Relaxed structures: YTaAs

Biaxial strain was applied to YTaAs in the (001) plane. Positive strain is tensile. Indices refer to the conventional cell of the ordered crystal (I4/mmm). The atoms and the rest of the lattice relaxed, so that the only stress is the imposed one.

YTaAs (I4/mmm), relaxed in optB88-vdW (VASP):
{"group": "I4/mmm", "cell": {"a": 4.004, "c": 15.349}, "sites": [["As", "4e", 0, 0, 0.3712], ["Ta", "4c", 0, 0.5, 0], ["Y", "4e", 0, 0, 0.1745]]}

YTaAs (I4/mmm), relaxed in r2SCAN+SOC (our DFT code):
{"group": "I4/mmm", "cell": {"a": 3.993, "c": 15.348}, "sites": [["As", "4e", 0, 0, 0.3732], ["Ta", "4c", 0, 0.5, 0], ["Y", "4e", 0, 0, 0.1746]]}

YTaAs (I4/mmm), relaxed in MS-B86bl (VASP):
{"group": "I4/mmm", "cell": {"a": 3.99, "c": 15.324}, "sites": [["As", "4e", 0, 0, 0.3737], ["Ta", "4c", 0, 0.5, 0], ["Y", "4e", 0, 0, 0.1742]]}

YTaAs (I4/mmm), relaxed in HSEsol (our DFT code):
{"group": "I4/mmm", "cell": {"a": 3.951, "c": 15.212}, "sites": [["As", "4e", 0, 0, 0.3732], ["Ta", "4c", 0, 0.5, 0], ["Y", "4e", 0, 0, 0.1755]]}

YTaAs (I4/mmm), +0.75% biaxial strain in the (001) plane, relaxed in r2SCAN (our DFT code):
{"group": "I4/mmm", "cell": {"a": 4.022, "c": 15.288}, "sites": [["As", "4e", 0, 0, 0.3731], ["Ta", "4c", 0, 0.5, 0], ["Y", "4e", 0, 0, 0.1741]]}

YTaAs (I4/mmm), +0.75% biaxial strain in the (001) plane, relaxed in PBEsol (our DFT code):
{"group": "I4/mmm", "cell": {"a": 3.99, "c": 15.11}, "sites": [["As", "4e", 0, 0, 0.3727], ["Ta", "4c", 0, 0.5, 0], ["Y", "4e", 0, 0, 0.1741]]}

YTaAs (I4/mmm), +0.75% biaxial strain in the (001) plane, relaxed in optB88-vdW (VASP):
{"group": "I4/mmm", "cell": {"a": 4.034, "c": 15.278}, "sites": [["As", "4e", 0, 0, 0.3712], ["Ta", "4c", 0, 0.5, 0], ["Y", "4e", 0, 0, 0.1739]]}

YTaAs (I4/mmm), +0.75% biaxial strain in the (001) plane, relaxed in r2SCAN+SOC (our DFT code):
{"group": "I4/mmm", "cell": {"a": 4.023, "c": 15.278}, "sites": [["As", "4e", 0, 0, 0.3732], ["Ta", "4c", 0, 0.5, 0], ["Y", "4e", 0, 0, 0.1741]]}

YTaAs (I4/mmm), +0.75% biaxial strain in the (001) plane, relaxed in MS-B86bl (VASP):
{"group": "I4/mmm", "cell": {"a": 4.02, "c": 15.253}, "sites": [["As", "4e", 0, 0, 0.3738], ["Ta", "4c", 0, 0.5, 0], ["Y", "4e", 0, 0, 0.1736]]}

YTaAs (I4/mmm), +0.75% biaxial strain in the (001) plane, relaxed in HSE06 (our DFT code):
{"group": "I4/mmm", "cell": {"a": 4.012, "c": 15.265}, "sites": [["As", "4e", 0, 0, 0.3735], ["Ta", "4c", 0, 0.5, 0], ["Y", "4e", 0, 0, 0.1748]]}

YTaAs (I4/mmm), +0.75% biaxial strain in the (001) plane, relaxed in HSEsol (our DFT code):
{"group": "I4/mmm", "cell": {"a": 3.981, "c": 15.144}, "sites": [["As", "4e", 0, 0, 0.3733], ["Ta", "4c", 0, 0.5, 0], ["Y", "4e", 0, 0, 0.1749]]}

YTaAs (I4/mmm), +1.5% biaxial strain in the (001) plane, relaxed in r2SCAN (our DFT code):
{"group": "I4/mmm", "cell": {"a": 4.052, "c": 15.217}, "sites": [["As", "4e", 0, 0, 0.3731], ["Ta", "4c", 0, 0.5, 0], ["Y", "4e", 0, 0, 0.1735]]}

YTaAs (I4/mmm), +1.5% biaxial strain in the (001) plane, relaxed in PBEsol (our DFT code):
{"group": "I4/mmm", "cell": {"a": 4.02, "c": 15.042}, "sites": [["As", "4e", 0, 0, 0.3728], ["Ta", "4c", 0, 0.5, 0], ["Y", "4e", 0, 0, 0.1735]]}

YTaAs (I4/mmm), +1.5% biaxial strain in the (001) plane, relaxed in optB88-vdW (VASP):
{"group": "I4/mmm", "cell": {"a": 4.064, "c": 15.206}, "sites": [["As", "4e", 0, 0, 0.3713], ["Ta", "4c", 0, 0.5, 0], ["Y", "4e", 0, 0, 0.1732]]}

YTaAs (I4/mmm), +1.5% biaxial strain in the (001) plane, relaxed in r2SCAN+SOC (our DFT code):
{"group": "I4/mmm", "cell": {"a": 4.053, "c": 15.207}, "sites": [["As", "4e", 0, 0, 0.3733], ["Ta", "4c", 0, 0.5, 0], ["Y", "4e", 0, 0, 0.1735]]}

YTaAs (I4/mmm), +1.5% biaxial strain in the (001) plane, relaxed in MS-B86bl (VASP):
{"group": "I4/mmm", "cell": {"a": 4.05, "c": 15.183}, "sites": [["As", "4e", 0, 0, 0.3739], ["Ta", "4c", 0, 0.5, 0], ["Y", "4e", 0, 0, 0.1731]]}

YTaAs (I4/mmm), +1.5% biaxial strain in the (001) plane, relaxed in HSE06 (our DFT code):
{"group": "I4/mmm", "cell": {"a": 4.042, "c": 15.192}, "sites": [["As", "4e", 0, 0, 0.3735], ["Ta", "4c", 0, 0.5, 0], ["Y", "4e", 0, 0, 0.1741]]}

YTaAs (I4/mmm), +1.5% biaxial strain in the (001) plane, relaxed in HSEsol (our DFT code):
{"group": "I4/mmm", "cell": {"a": 4.01, "c": 15.073}, "sites": [["As", "4e", 0, 0, 0.3734], ["Ta", "4c", 0, 0.5, 0], ["Y", "4e", 0, 0, 0.1742]]}

YTaAs (I4/mmm), +2.25% biaxial strain in the (001) plane, relaxed in r2SCAN (our DFT code):
{"group": "I4/mmm", "cell": {"a": 4.082, "c": 15.145}, "sites": [["As", "4e", 0, 0, 0.3732], ["Ta", "4c", 0, 0.5, 0], ["Y", "4e", 0, 0, 0.1729]]}

YTaAs (I4/mmm), +2.25% biaxial strain in the (001) plane, relaxed in PBEsol (our DFT code):
{"group": "I4/mmm", "cell": {"a": 4.05, "c": 14.973}, "sites": [["As", "4e", 0, 0, 0.373], ["Ta", "4c", 0, 0.5, 0], ["Y", "4e", 0, 0, 0.1729]]}

YTaAs (I4/mmm), +2.25% biaxial strain in the (001) plane, relaxed in optB88-vdW (VASP):
{"group": "I4/mmm", "cell": {"a": 4.094, "c": 15.134}, "sites": [["As", "4e", 0, 0, 0.3714], ["Ta", "4c", 0, 0.5, 0], ["Y", "4e", 0, 0, 0.1726]]}

YTaAs (I4/mmm), +2.25% biaxial strain in the (001) plane, relaxed in r2SCAN+SOC (our DFT code):
{"group": "I4/mmm", "cell": {"a": 4.083, "c": 15.135}, "sites": [["As", "4e", 0, 0, 0.3733], ["Ta", "4c", 0, 0.5, 0], ["Y", "4e", 0, 0, 0.1729]]}

YTaAs (I4/mmm), +2.25% biaxial strain in the (001) plane, relaxed in MS-B86bl (VASP):
{"group": "I4/mmm", "cell": {"a": 4.08, "c": 15.113}, "sites": [["As", "4e", 0, 0, 0.3741], ["Ta", "4c", 0, 0.5, 0], ["Y", "4e", 0, 0, 0.1725]]}

YTaAs (I4/mmm), +2.25% biaxial strain in the (001) plane, relaxed in HSE06 (our DFT code):
{"group": "I4/mmm", "cell": {"a": 4.072, "c": 15.12}, "sites": [["As", "4e", 0, 0, 0.3737], ["Ta", "4c", 0, 0.5, 0], ["Y", "4e", 0, 0, 0.1734]]}

YTaAs (I4/mmm), +2.25% biaxial strain in the (001) plane, relaxed in HSEsol (our DFT code):
{"group": "I4/mmm", "cell": {"a": 4.04, "c": 15.004}, "sites": [["As", "4e", 0, 0, 0.3736], ["Ta", "4c", 0, 0.5, 0], ["Y", "4e", 0, 0, 0.1735]]}

YTaAs (I4/mmm), +2.25% biaxial strain in the (001) plane, other dimensions held, relaxed in r2SCAN (our DFT code):
{"group": "I4/mmm", "cell": {"a": 4.082, "c": 15.356}, "sites": [["As", "4e", 0, 0, 0.3739], ["Ta", "4c", 0, 0.5, 0], ["Y", "4e", 0, 0, 0.1729]]}

YTaAs (I4/mmm), +2.25% biaxial strain in the (001) plane, other dimensions held, relaxed in PBEsol (our DFT code):
{"group": "I4/mmm", "cell": {"a": 4.05, "c": 15.178}, "sites": [["As", "4e", 0, 0, 0.3736], ["Ta", "4c", 0, 0.5, 0], ["Y", "4e", 0, 0, 0.1729]]}

YTaAs (I4/mmm), +2.25% biaxial strain in the (001) plane, other dimensions held, relaxed in optB88-vdW (VASP):
{"group": "I4/mmm", "cell": {"a": 4.094, "c": 15.348}, "sites": [["As", "4e", 0, 0, 0.3719], ["Ta", "4c", 0, 0.5, 0], ["Y", "4e", 0, 0, 0.1727]]}

YTaAs (I4/mmm), +2.25% biaxial strain in the (001) plane, other dimensions held, relaxed in r2SCAN+SOC (our DFT code):
{"group": "I4/mmm", "cell": {"a": 4.083, "c": 15.349}, "sites": [["As", "4e", 0, 0, 0.374], ["Ta", "4c", 0, 0.5, 0], ["Y", "4e", 0, 0, 0.1729]]}

YTaAs (I4/mmm), +2.25% biaxial strain in the (001) plane, other dimensions held, relaxed in MS-B86bl (VASP):
{"group": "I4/mmm", "cell": {"a": 4.08, "c": 15.323}, "sites": [["As", "4e", 0, 0, 0.3748], ["Ta", "4c", 0, 0.5, 0], ["Y", "4e", 0, 0, 0.1724]]}

YTaAs (I4/mmm), +2.25% biaxial strain in the (001) plane, other dimensions held, relaxed in HSE06 (our DFT code):
{"group": "I4/mmm", "cell": {"a": 4.072, "c": 15.333}, "sites": [["As", "4e", 0, 0, 0.3743], ["Ta", "4c", 0, 0.5, 0], ["Y", "4e", 0, 0, 0.1735]]}

YTaAs (I4/mmm), +2.25% biaxial strain in the (001) plane, other dimensions held, relaxed in HSEsol (our DFT code):
{"group": "I4/mmm", "cell": {"a": 4.04, "c": 15.217}, "sites": [["As", "4e", 0, 0, 0.3742], ["Ta", "4c", 0, 0.5, 0], ["Y", "4e", 0, 0, 0.1737]]}
